Relaxed structures: SrV2C2

In SrV2C2, the spins of the V atoms were started parallel, alternating in sign from one plane of V to the next, or absent. Indices refer to the conventional cell of the ordered crystal (P4mm). The atoms, the lattice and the sizes of the moments relaxed in each state.

SrV2C2 (P4mm), spins ferromagnetic, relaxed in PBE (VASP):
{"group": "P4mm", "cell": {"a": 3.818, "c": 5.809}, "sites": [["C", "1a", 0, 0, 0.1723], ["C", "1b", 0.5, 0.5, 0.951], ["Sr", "1b", 0.5, 0.5, 0.5044], ["V", "2c", 0, 0.5, 0.044]]}

SrV2C2 (P4mm), spins alternating (100) planes, relaxed in PBE (VASP):
{"group": "P4mm", "cell": {"a": 3.815, "c": 5.819}, "sites": [["C", "1a", 0, 0, 0.1723], ["C", "1b", 0.5, 0.5, 0.9504], ["Sr", "1b", 0.5, 0.5, 0.5049], ["V", "2c", 0, 0.5, 0.0441]]}

SrV2C2 (P4mm), spins alternating (110) planes, relaxed in PBE (VASP):
{"group": "P4mm", "cell": {"a": 3.809, "c": 5.829}, "sites": [["C", "1a", 0, 0, 0.1742], ["C", "1b", 0.5, 0.5, 0.949], ["Sr", "1b", 0.5, 0.5, 0.5049], ["V", "2c", 0, 0.5, 0.0439]]}

SrV2C2 (P4mm), no spin, relaxed in PBE (VASP):
{"group": "P4mm", "cell": {"a": 3.815, "c": 5.819}, "sites": [["C", "1a", 0, 0, 0.1723], ["C", "1b", 0.5, 0.5, 0.9504], ["Sr", "1b", 0.5, 0.5, 0.5049], ["V", "2c", 0, 0.5, 0.0441]]}
